Relaxed point defects in RbP3Th2 (P-3m1)

Each is one defect in a periodic cell, named by the atoms that it adds and removes. Nearby atoms may have rearranged, and its site needn't be the most stable one. Unless it was free, the lattice is the bulk crystal's, which may come from another functional.

Th in place of one P atom (P26Rb9Th19, charge +3), relaxed in r2SCAN:
54
Lattice="-12.8327 0 0 -6.4164 -11.1135 0 -6.4164 3.7045 11.3139" pbc="T T T"
Rb -17.072 -7.396 0.012
Rb -12.813 -7.385 0
Rb -14.937 -3.721 0.004
Rb -10.705 -3.705 0.049
Rb -6.345 -3.698 0.048
Rb -14.929 -11.052 0.053
Th -8.495 -9.831 0.904
P -10.497 -8.675 2.336
P -14.899 -1.043 2.32
P -17.104 -4.933 2.543
P -14.949 -8.633 2.555
P -12.786 -4.922 2.554
P -8.497 -4.906 2.607
P -10.632 -1.202 2.614
P -6.398 -1.228 2.625
Th -14.928 -6.155 3.944
Th -10.65 -6.15 3.909
Th -17.068 -2.469 3.897
Th -12.786 -2.462 3.913
Th -6.389 1.26 3.908
Th -19.2 -6.082 3.962
Th -8.52 -2.459 3.965
Th -10.58 1.225 3.976
Th -14.95 1.228 4.235
P -21.356 -7.388 5.686
P -17.088 -7.383 5.68
P -12.785 -7.379 5.707
P -19.155 -3.732 5.691
P -14.937 -3.681 5.698
P -10.715 -3.714 5.691
P -12.748 0.003 5.663
P -4.266 0.019 5.654
P -8.52 0.102 5.688
Th -19.22 -8.633 7.467
Th -14.949 -8.588 7.548
Th -10.656 -8.621 7.48
Th -17.063 -4.927 7.539
Th -12.821 -4.918 7.539
Th -8.53 -4.898 7.468
Th -14.928 -1.21 7.458
Th -10.65 -1.225 7.471
Th -6.411 -1.226 7.456
P -19.225 -6.147 8.793
P -10.651 -6.142 8.809
P -17.096 -2.427 8.777
P -12.787 -2.442 8.826
P -8.52 -2.449 8.822
P -10.646 1.24 8.809
P -6.39 1.225 8.786
P -14.934 1.248 8.874
P -14.947 -6.146 9.356
Rb -15.002 -2.912 11.171
Rb -18.594 3.306 11.178
Rb -11.304 3.342 11.196

Th in place of one P atom (P26Rb9Th19, charge +5, atomic moments summing to 1 μB), loosely relaxed in r2SCAN:
54
Lattice="-12.8327 0 0 -6.4164 -11.1135 0 -6.4164 3.7045 11.3139" pbc="T T T"
Rb -14.944 -3.693 0.002
Th -7.971 -7.86 2.437
P -14.991 -8.695 2.501
P -10.485 -8.692 2.5
P -8.424 -5.181 2.454
P -17.108 -4.971 2.469
P -12.777 -4.952 2.474
P -6.406 -1.255 2.474
P -10.639 -1.199 2.488
P -14.906 -1.08 2.513
Th -14.928 -6.185 3.819
Th -17.057 -2.466 3.776
Th -12.793 -2.476 3.827
Th -8.539 -2.448 3.819
Th -6.448 1.187 3.843
Th -10.596 1.175 3.949
Th -10.787 -6.115 3.964
Th -19.005 -5.865 4.226
Th -15.097 0.876 4.438
P -8.383 -7.46 5.384
P -17.012 -7.431 5.642
P -12.806 -7.446 5.601
P -14.94 -3.709 5.602
P -10.641 -3.707 5.606
P -8.562 -0.023 5.61
P -6.369 -3.569 5.681
P -12.703 -0.087 5.681
P -4.473 -0.11 5.703
Th -12.805 -4.946 7.443
Th -19.156 -8.661 7.452
Th -10.738 -8.656 7.466
Th -17.039 -4.936 7.462
Th -8.535 -4.925 7.465
Th -14.942 -1.316 7.461
Th -10.662 -1.261 7.494
Th -6.493 -1.203 7.522
Th -8.525 2.449 7.475
P -14.952 1.221 8.648
P -19.21 -6.175 8.726
P -17.173 -2.44 8.718
P -14.925 -6.187 8.802
P -10.656 -6.192 8.758
P -12.815 -2.506 8.825
P -8.561 -2.529 8.849
P -10.654 1.22 8.811
P -6.389 1.258 8.846
Rb -15.254 -3.564 10.757
Rb -19.171 3.626 11.243
Rb -14.918 3.674 11.248
Rb -19.229 -3.753 11.305
Rb -23.445 -3.714 11.263
Rb -17.053 0.001 11.279
Rb -12.806 -0.005 11.265
Rb -10.67 3.671 11.285

Th in place of one P atom (P26Rb9Th19, charge +7), loosely relaxed in r2SCAN:
54
Lattice="-12.8327 0 0 -6.4164 -11.1135 0 -6.4164 3.7045 11.3139" pbc="T T T"
Rb -12.855 0.035 0.17
P -12.836 -5.065 2.136
P -14.902 -8.617 2.228
P -10.699 -8.648 2.35
P -17.189 -4.899 2.401
P -8.519 -4.909 2.397
P -6.423 -1.284 2.391
P -10.912 -1.102 2.894
Th -14.98 -6.167 3.673
Th -10.694 -6.176 3.696
Th -6.415 1.209 3.728
Th -12.718 -3.017 3.798
Th -8.534 -2.484 3.838
P -14.688 -1.104 3.815
Th -16.578 -9.738 3.941
Th -6.443 -6.027 3.864
Th -4.419 -2.521 3.874
P -19.217 -8.985 3.969
Th -9.047 -9.621 4.265
P -12.832 -7.414 5.561
P -16.854 -7.15 5.584
P -8.776 -7.013 5.647
P -15.012 -3.998 5.582
P -10.625 -3.743 5.647
Th -12.577 -0.231 5.639
P -19.261 -3.704 5.7
P -8.417 -0.091 5.676
P -4.698 -0.041 5.656
Th -19.154 -8.09 7.034
Th -15.356 -1.629 7.139
P -14.668 1.048 7.191
Th -14.913 -8.576 7.413
Th -10.818 -8.553 7.39
Th -12.847 -4.982 7.413
Th -17.078 -4.958 7.526
Th -21.39 -4.935 7.578
Th -10.265 -1.536 7.571
Th -19.244 -1.221 7.592
P -10.987 1.106 7.956
P -12.878 -2.19 8.238
P -14.921 -6.192 8.872
P -10.752 -6.18 8.858
P -19.254 -6.149 8.912
P -17.134 -2.476 8.95
P -6.422 1.316 8.863
P -8.418 -2.521 9.15
Rb -12.86 0.044 11.042
Rb -19.129 -3.829 11.277
Rb -14.883 -3.657 11.257
Rb -10.816 -3.707 11.301
Rb -17.043 0.109 11.265
Rb -8.632 0.135 11.284
Rb -15.04 3.626 11.29
Rb -10.686 3.636 11.261

Th in place of one P atom (P26Rb9Th19, charge -1), loosely relaxed in r2SCAN:
54
Lattice="-12.8327 0 0 -6.4164 -11.1135 0 -6.4164 3.7045 11.3139" pbc="T T T"
Rb -12.834 -7.414 0.026
Rb -6.423 -3.764 0.046
Rb -14.961 -3.711 0.006
Rb -10.702 -3.709 0.014
Rb -15.025 -11.084 0.052
Rb -10.646 -11.081 0.051
Th -19.216 -8.691 2.222
P -15.015 -8.644 2.508
P -10.662 -8.64 2.508
P -17.121 -4.965 2.519
P -8.553 -4.963 2.513
P -12.838 -4.946 2.507
P -14.946 -1.215 2.517
P -10.724 -1.214 2.512
P -6.42 -1.237 2.466
Th -17.102 -2.47 3.818
Th -8.569 -2.471 3.83
Th -6.419 1.244 3.847
Th -14.991 -6.192 3.86
Th -10.686 -6.188 3.857
Th -12.835 -2.464 3.869
Th -19.254 -6.203 4.01
Th -14.924 1.245 4.037
Th -10.726 1.229 4.07
P -6.421 -3.729 5.642
P -8.55 0.013 5.618
P -4.276 0.023 5.622
P -12.836 -7.409 5.674
P -14.978 -3.7 5.661
P -10.691 -3.698 5.669
P -21.415 -7.389 5.767
P -17.089 -7.392 5.775
P -12.833 -0.03 5.788
Th -6.412 -1.24 7.384
Th -14.984 -8.628 7.457
Th -10.684 -8.629 7.455
Th -17.111 -4.95 7.453
Th -8.559 -4.95 7.454
Th -12.836 -4.935 7.478
Th -14.955 -1.23 7.455
Th -10.717 -1.232 7.459
Th -12.831 2.474 7.557
P -14.968 -6.167 8.847
P -10.705 -6.166 8.844
P -12.837 -2.475 8.849
P -17.145 -2.441 8.773
P -8.518 -2.438 8.766
P -6.419 1.186 8.765
P -19.252 -6.149 8.865
P -14.991 1.23 8.861
P -10.678 1.228 8.868
Rb -23.26 -3.543 11.145
Rb -19.254 3.373 11.127
Rb -15.232 -3.554 11.166

Th in place of one P atom (P26Rb9Th19, charge +2, atomic moments summing to 0.5 μB), relaxed in r2SCAN:
54
Lattice="-12.8327 0 0 -6.4164 -11.1135 0 -6.4164 3.7045 11.3139" pbc="T T T"
Rb -17.075 -7.395 0.008
Rb -12.815 -7.386 0
Rb -14.937 -3.719 0.004
Rb -10.704 -3.706 0.044
Rb -6.347 -3.704 0.044
Rb -14.932 -11.045 0.053
Th -8.509 -9.834 0.916
P -10.52 -8.671 2.348
P -14.903 -1.062 2.321
P -17.11 -4.938 2.544
P -14.957 -8.635 2.555
P -12.785 -4.921 2.554
P -8.493 -4.913 2.602
P -10.634 -1.198 2.597
P -6.397 -1.234 2.617
Th -14.928 -6.158 3.941
Th -10.645 -6.158 3.911
Th -17.06 -2.467 3.901
Th -12.783 -2.455 3.922
Th -6.377 1.252 3.908
Th -19.199 -6.098 3.977
Th -8.524 -2.46 3.959
Th -10.583 1.214 3.996
Th -14.926 1.218 4.24
P -21.36 -7.367 5.689
P -17.068 -7.384 5.691
P -12.791 -7.38 5.705
P -19.167 -3.728 5.689
P -14.931 -3.688 5.696
P -10.703 -3.715 5.689
P -12.719 -0.017 5.689
P -4.285 0.015 5.661
P -8.515 0.092 5.693
Th -19.223 -8.642 7.445
Th -14.923 -1.186 7.424
Th -6.406 -1.215 7.446
Th -10.652 -8.62 7.473
Th -17.064 -4.921 7.528
Th -12.823 -4.906 7.541
Th -8.532 -4.896 7.469
Th -10.656 -1.216 7.463
Th -14.953 -8.582 7.554
P -19.222 -6.152 8.786
P -10.656 -6.143 8.815
P -17.088 -2.428 8.768
P -12.79 -2.442 8.833
P -8.516 -2.449 8.83
P -10.645 1.246 8.822
P -6.387 1.232 8.794
P -14.934 1.255 8.882
P -14.944 -6.133 9.345
Rb -15.011 -2.922 11.156
Rb -18.612 3.32 11.178
Rb -11.31 3.349 11.193

Th in place of one P atom (P26Rb9Th19, charge +4, atomic moments summing to 0.4 μB), loosely relaxed in r2SCAN:
54
Lattice="-12.8327 0 0 -6.4164 -11.1135 0 -6.4164 3.7045 11.3139" pbc="T T T"
Rb -17.072 -7.388 0.01
Rb -12.809 -7.38 0.002
Rb -14.933 -3.713 0.005
Rb -10.698 -3.704 0.047
Rb -14.945 -11.047 0.055
Rb -6.348 -3.711 0.051
Th -8.548 -9.872 0.842
P -14.901 -1.035 2.347
P -10.481 -8.687 2.354
P -17.103 -4.927 2.547
P -14.949 -8.64 2.553
P -12.779 -4.918 2.55
P -8.495 -4.91 2.611
P -10.632 -1.2 2.617
P -6.4 -1.229 2.632
Th -14.927 -6.153 3.923
Th -10.653 -6.143 3.905
Th -17.069 -2.462 3.888
Th -12.779 -2.465 3.909
Th -6.389 1.259 3.895
Th -19.199 -6.054 3.974
Th -8.521 -2.458 3.959
Th -10.564 1.215 3.984
Th -14.954 1.227 4.271
P -21.351 -7.381 5.673
P -17.081 -7.384 5.676
P -12.79 -7.38 5.704
P -19.155 -3.721 5.693
P -14.936 -3.684 5.7
P -10.712 -3.715 5.691
P -12.759 0.009 5.659
P -4.268 0.015 5.652
P -8.511 0.091 5.682
Th -19.205 -8.621 7.481
Th -14.944 -8.597 7.545
Th -10.665 -8.615 7.495
Th -17.062 -4.925 7.542
Th -12.814 -4.918 7.535
Th -8.523 -4.892 7.477
Th -14.929 -1.217 7.482
Th -10.643 -1.226 7.477
Th -6.406 -1.226 7.474
P -19.227 -6.138 8.794
P -10.648 -6.135 8.807
P -17.093 -2.431 8.788
P -12.782 -2.443 8.817
P -8.52 -2.445 8.825
P -10.646 1.237 8.803
P -6.39 1.23 8.794
P -14.931 1.258 8.854
P -14.96 -6.16 9.297
Rb -14.97 -2.936 11.188
Rb -18.587 3.333 11.19
Rb -11.367 3.314 11.186

Th in place of one P atom (P26Rb9Th19, charge +6, atomic moments summing to 0.4 μB), loosely relaxed in r2SCAN:
54
Lattice="-12.8327 0 0 -6.4164 -11.1135 0 -6.4164 3.7045 11.3139" pbc="T T T"
Rb -14.96 -3.713 -0.001
P -14.983 -8.704 2.503
P -10.432 -8.666 2.457
Th -7.966 -7.741 2.459
P -8.413 -5.15 2.452
P -17.171 -5.036 2.489
P -12.788 -4.965 2.474
P -10.644 -1.19 2.499
P -6.404 -1.244 2.48
P -14.93 -1.134 2.497
Th -14.938 -6.194 3.827
Th -17.072 -2.496 3.769
Th -12.797 -2.487 3.821
Th -8.54 -2.421 3.833
Th -6.458 1.192 3.836
Th -10.609 1.186 3.946
Th -10.816 -6.109 3.978
Th -18.994 -5.858 4.33
Th -15.114 0.855 4.346
P -8.411 -7.49 5.381
P -12.804 -7.46 5.597
P -14.943 -3.716 5.599
P -10.637 -3.705 5.599
P -8.55 -0.006 5.598
P -17.002 -7.442 5.653
P -6.372 -3.534 5.699
P -12.743 -0.075 5.655
P -4.399 -0.128 5.702
Th -12.803 -4.951 7.443
Th -10.714 -8.661 7.473
Th -17.019 -4.933 7.475
Th -8.546 -4.911 7.474
Th -14.93 -1.318 7.487
Th -10.663 -1.257 7.49
Th -6.495 -1.19 7.538
Th -12.747 2.431 7.453
Th -8.52 2.448 7.483
P -19.211 -6.176 8.69
P -17.175 -2.431 8.715
P -14.944 1.215 8.68
P -14.917 -6.189 8.805
P -10.655 -6.194 8.755
P -12.793 -2.51 8.819
P -8.562 -2.515 8.847
P -10.651 1.213 8.802
P -6.377 1.266 8.845
Rb -15.25 -3.582 10.741
Rb -19.174 3.627 11.248
Rb -14.918 3.676 11.247
Rb -19.235 -3.75 11.292
Rb -23.427 -3.73 11.252
Rb -17.061 0.01 11.287
Rb -12.792 0.004 11.265
Rb -10.677 3.662 11.266

Th in place of one P atom (P26Rb9Th19, charge +8, atomic moments summing to 0.6 μB), loosely relaxed in r2SCAN:
54
Lattice="-12.8327 0 0 -6.4164 -11.1135 0 -6.4164 3.7045 11.3139" pbc="T T T"
Rb -8.462 -7.392 0.032
Rb -4.383 -7.416 0.048
Rb -2.191 -3.568 -0.001
Rb -8.627 -0.032 0.044
Rb -4.204 -0.026 0.056
Rb -19.263 -11.022 0.225
P -12.818 -5.175 2.078
P -14.888 -8.594 2.347
P -10.768 -8.608 2.369
P -17.157 -4.869 2.437
P -8.517 -4.88 2.437
P -6.424 -1.243 2.476
P -10.907 -1.087 3.007
P -14.736 -1.074 3.115
Th -12.815 -3.024 3.591
Th -10.688 -6.16 3.711
Th -14.975 -6.145 3.701
Th -6.418 1.237 3.801
P -19.24 -9.004 3.919
Th -6.42 -6.008 3.854
Th -17.177 -2.475 3.888
Th -8.517 -2.478 3.889
Th -16.599 -9.722 4.075
Th -9.054 -9.706 4.129
Th -12.799 -0.421 5.475
P -12.823 -7.37 5.61
P -16.862 -7.059 5.609
P -8.774 -7.047 5.628
P -14.94 -3.796 5.591
P -10.722 -3.758 5.596
P -19.251 -3.69 5.733
P -4.588 -0.053 5.746
P -8.318 -0.062 5.767
Th -19.212 -8.134 6.892
P -14.696 0.994 7.117
P -10.884 0.98 7.111
Th -14.85 -8.501 7.413
Th -10.789 -8.518 7.412
Th -12.831 -4.928 7.443
Th -15.36 -1.66 7.439
Th -10.319 -1.689 7.525
Th -21.361 -4.956 7.592
Th -17.108 -4.948 7.571
Th -19.247 -1.22 7.668
P -12.854 -2.194 8.455
P -19.235 -6.259 8.879
P -14.921 -6.146 8.877
P -10.735 -6.149 8.867
P -6.41 1.357 8.871
P -17.218 -2.516 9.119
P -8.419 -2.534 9.162
Rb -12.848 0.073 11.182
Rb -19.216 -3.963 11.29
Rb -17.04 0.133 11.302

Th in place of one Rb atom (P27Rb8Th19, charge +3), relaxed in r2SCAN:
54
Lattice="-12.8327 0 0 -6.4164 -11.1135 0 -6.4164 3.7045 11.3139" pbc="T T T"
P -19.249 -8.732 2.27
P -14.902 -1.197 2.269
P -10.763 -1.197 2.269
P -14.966 -8.647 2.491
P -10.698 -8.645 2.49
P -17.129 -4.932 2.523
P -12.831 -4.948 2.493
P -8.535 -4.931 2.523
P -6.416 -1.26 2.522
Th -19.251 -6.205 3.809
Th -14.969 -6.18 3.84
Th -10.698 -6.18 3.841
Th -17.085 -2.454 3.812
Th -12.835 -2.456 3.753
Th -8.586 -2.452 3.812
Th -14.959 1.226 3.753
Th -10.711 1.227 3.751
Th -6.417 1.238 3.84
P -12.832 0.001 5.575
P -17.09 -7.405 5.671
P -12.831 -7.409 5.688
P -8.575 -7.408 5.67
P -19.247 -3.709 5.674
P -14.964 -3.723 5.668
P -10.7 -3.722 5.668
P -8.54 0.013 5.671
P -4.289 0.015 5.67
Th -19.248 -8.656 7.42
Th -14.993 -8.653 7.43
Th -10.671 -8.652 7.436
Th -17.125 -4.926 7.442
Th -12.831 -4.911 7.432
Th -8.536 -4.926 7.44
Th -14.958 -1.224 7.42
Th -10.703 -1.224 7.421
Th -6.415 -1.25 7.441
P -19.25 -6.145 8.758
P -17.129 -2.475 8.762
P -12.832 -2.474 8.772
P -8.536 -2.476 8.766
P -14.976 1.242 8.776
P -10.688 1.243 8.773
P -14.773 -6.286 9.123
P -10.893 -6.286 9.121
P -6.417 1.464 9.117
Th -12.835 -7.409 10.889
Rb -19.249 -3.705 11.304
Rb -15.027 -3.587 11.306
Rb -10.639 -3.59 11.306
Rb -17.04 -0.103 11.308
Rb -8.625 -0.102 11.308
Rb -12.832 0.002 11.294
Rb -14.85 3.696 11.306
Rb -10.817 3.696 11.306
